Relaxed structures: Fm-3m K2PtCl6(110) on P42/mnm SnO2(110)

1 cell of K2PtCl6(110) on 3 of SnO2(110), with [1-10] along [1-10]; the film is strained by −0.5% and −1.6% in the plane and +1.0% along its normal. The learned potential PET-MAD placed the film on the substrate, for up to three pairs of terminations. DFT then relaxed up to 6 Å on each side of the interface, with the rest of the substrate held and the rest of the film rigid, and the same atoms of each slab alone.

The interface (36 Cl, 12 K, 72 O, 6 Pt and 36 Sn atoms), relaxed in r2SCAN+rVV10:
162
Lattice="0 6.7203 0 -9.6145 0 0 0 0 56" pbc="T T F"
O -6.411 0 7.317
O -3.206 0 7.317
O -0.001 0 7.317
O -8.012 2.111 8.49
O -4.807 2.111 8.49
O -1.602 2.111 8.49
O -8.013 4.6 8.487
O -4.808 4.6 8.487
O -1.603 4.6 8.487
Sn -8.012 6.716 8.482
Sn -4.808 6.716 8.482
Sn -1.603 6.716 8.482
Sn -6.411 3.356 8.753
Sn -3.206 3.356 8.753
Sn -0.001 3.356 8.753
O -9.613 6.716 9.93
O -6.408 6.716 9.93
O -3.203 6.716 9.93
O -6.41 3.359 10.746
O -3.205 3.359 10.746
O -0.001 3.359 10.746
O -8.012 1.313 12.023
O -4.807 1.313 12.023
O -1.602 1.313 12.023
O -8.012 5.403 12.024
O -4.807 5.403 12.024
O -1.603 5.403 12.024
Sn -6.41 6.718 11.976
Sn -3.205 6.718 11.976
Sn 0 6.718 11.976
Sn -8.012 3.358 12.066
Sn -4.808 3.358 12.066
Sn -1.603 3.358 12.066
O -6.41 3.36 13.322
O -3.205 3.36 13.322
O 0 3.36 13.322
O -6.41 0 14.07
O -3.205 0 14.07
O 0 0 14.07
Sn -8.012 0 15.376
Sn -4.807 0 15.376
Sn -1.602 0 15.376
O -8.012 2.054 15.376
O -4.807 2.054 15.376
O -1.602 2.054 15.376
Sn -6.41 3.36 15.376
Sn -3.205 3.36 15.376
Sn 0 3.36 15.376
O -8.012 4.666 15.376
O -4.807 4.666 15.376
O -1.602 4.666 15.376
O -6.41 0 16.682
O -3.205 0 16.682
O 0 0 16.682
O -6.41 3.36 17.43
O -3.205 3.36 17.43
O 0 3.36 17.43
Sn -6.41 0 18.736
Sn -3.205 0 18.736
Sn 0 0 18.736
O -8.012 1.306 18.736
O -4.807 1.306 18.736
O -1.602 1.306 18.736
Sn -8.012 3.36 18.736
Sn -4.807 3.36 18.736
Sn -1.602 3.36 18.736
O -8.012 5.414 18.736
O -4.807 5.414 18.736
O -1.602 5.414 18.736
O -6.41 3.36 20.043
O -3.205 3.36 20.043
O 0 3.36 20.043
O -6.41 0 20.79
O -3.205 0 20.79
O 0 0 20.79
Sn -1.605 6.709 22.03
O -8.022 2.043 22.11
O -4.8 2.042 22.108
O -1.603 2.038 22.111
Sn -6.41 3.366 22.109
Sn -3.201 3.361 22.129
Sn -0.007 3.362 22.122
O -8.023 4.671 22.065
O -4.798 4.672 22.064
O -1.604 4.664 22.05
Sn -8.002 6.716 22.079
Sn -4.815 6.715 22.087
O -6.413 6.688 23.425
O -3.18 6.667 23.37
O -0.024 6.664 23.356
O -6.412 3.44 24.119
O -3.172 3.424 24.181
O -0.044 3.429 24.174
Sn -0.007 6.698 25.335
O -8.076 1.274 25.395
O -4.75 1.276 25.396
Sn -3.205 6.698 25.361
Sn -6.411 0.059 25.486
Sn -8.049 3.371 25.51
Sn -4.786 3.367 25.531
O -1.603 1.241 25.587
O -4.81 5.474 25.642
Sn -1.605 3.347 25.656
O -8.021 5.478 25.663
O -1.602 5.459 25.682
O -6.43 3.161 26.617
O -9.588 3.306 26.819
O -3.23 3.311 26.818
Cl -6.441 0.958 27.989
Cl -6.122 4.57 28.59
Cl -3.665 6.584 29.332
K -3.533 3.22 29.614
K -8.57 3.026 29.672
Pt -5.957 6.434 29.874
Cl -8.245 6.306 30.264
Cl -5.846 1.695 31.172
Cl -1.244 1.569 31.558
Cl -1.328 4.817 31.554
Cl -5.536 5.159 31.747
Cl -8.428 3.241 33.058
Pt -1.141 3.203 33.221
Cl -3.448 3.156 33.399
K -8.196 6.59 33.359
K -3.407 6.643 33.374
Cl -1.033 1.568 34.889
Cl -1.054 4.843 34.882
Cl -5.854 1.476 35.029
Cl -5.837 4.923 35.034
K -8.261 3.206 36.683
K -3.437 3.197 36.685
Cl -3.52 6.55 36.686
Cl -8.176 6.566 36.682
Pt -5.848 6.562 36.684
Cl -5.861 1.483 38.333
Cl -5.84 4.928 38.339
Cl -1.03 1.563 38.484
Cl -1.047 4.837 38.479
Cl -8.328 3.19 40.137
Cl -3.369 3.206 40.133
Pt -1.041 3.202 40.134
K -8.244 6.557 40.135
K -3.454 6.566 40.134
Cl -1.033 1.568 41.789
Cl -1.054 4.843 41.783
Cl -5.854 1.476 41.93
Cl -5.837 4.923 41.935
K -8.272 3.199 43.563
K -3.429 3.201 43.56
Cl -8.174 6.548 43.565
Pt -5.848 6.563 43.59
Cl -3.521 6.571 43.571
Cl -5.861 1.47 45.261
Cl -1.03 1.58 45.323
Cl -1.034 4.814 45.323
Cl -5.845 4.941 45.267
K -3.257 6.562 46.844
K -8.442 6.559 46.86
Cl -8.32 3.197 47.018
Cl -3.377 3.195 46.987
Pt -1.042 3.198 47.016
Cl -1.055 1.537 48.635
Cl -1.057 4.857 48.637

The strained slab of Fm-3m K2PtCl6(110) alone (36 Cl, 12 K and 6 Pt atoms), relaxed in r2SCAN+rVV10:
54
Lattice="0 6.7203 0 -9.6145 0 0 0 0 33.6" pbc="T T F"
Cl -5.88 1.498 6.588
Cl -5.873 4.9 6.592
Cl -8.196 6.556 8.236
Pt -5.866 6.561 8.202
Cl -3.536 6.566 8.206
K -8.061 3.205 8.363
K -3.667 3.2 8.351
Cl -5.86 1.462 9.891
Cl -5.852 4.944 9.896
Cl -1.054 1.579 9.96
Cl -1.072 4.823 9.953
Cl -8.35 3.217 11.638
Cl -3.381 3.192 11.644
Pt -1.059 3.205 11.623
K -8.248 6.566 11.633
K -3.475 6.563 11.63
Cl -1.046 1.571 13.281
Cl -1.067 4.846 13.274
Cl -5.867 1.479 13.421
Cl -5.851 4.926 13.426
K -8.274 3.209 15.075
K -3.45 3.2 15.077
Cl -8.189 6.569 15.074
Pt -5.861 6.565 15.076
Cl -3.534 6.553 15.078
Cl -5.875 1.486 16.725
Cl -5.854 4.931 16.731
Cl -1.043 1.566 16.876
Cl -1.06 4.84 16.872
Cl -8.341 3.193 18.529
Cl -3.382 3.209 18.525
Pt -1.054 3.205 18.526
K -8.258 6.56 18.527
K -3.467 6.569 18.526
Cl -1.046 1.571 20.182
Cl -1.067 4.846 20.175
Cl -5.867 1.479 20.322
Cl -5.851 4.926 20.327
K -8.286 3.202 21.955
K -3.442 3.204 21.952
Cl -8.187 6.551 21.957
Pt -5.861 6.566 21.982
Cl -3.535 6.574 21.963
Cl -5.874 1.473 23.653
Cl -1.043 1.583 23.715
Cl -1.048 4.817 23.715
Cl -5.858 4.944 23.66
K -3.27 6.565 25.236
K -8.456 6.561 25.252
Cl -8.334 3.2 25.41
Cl -3.39 3.198 25.379
Pt -1.055 3.201 25.408
Cl -1.069 1.54 27.027
Cl -1.07 4.86 27.029
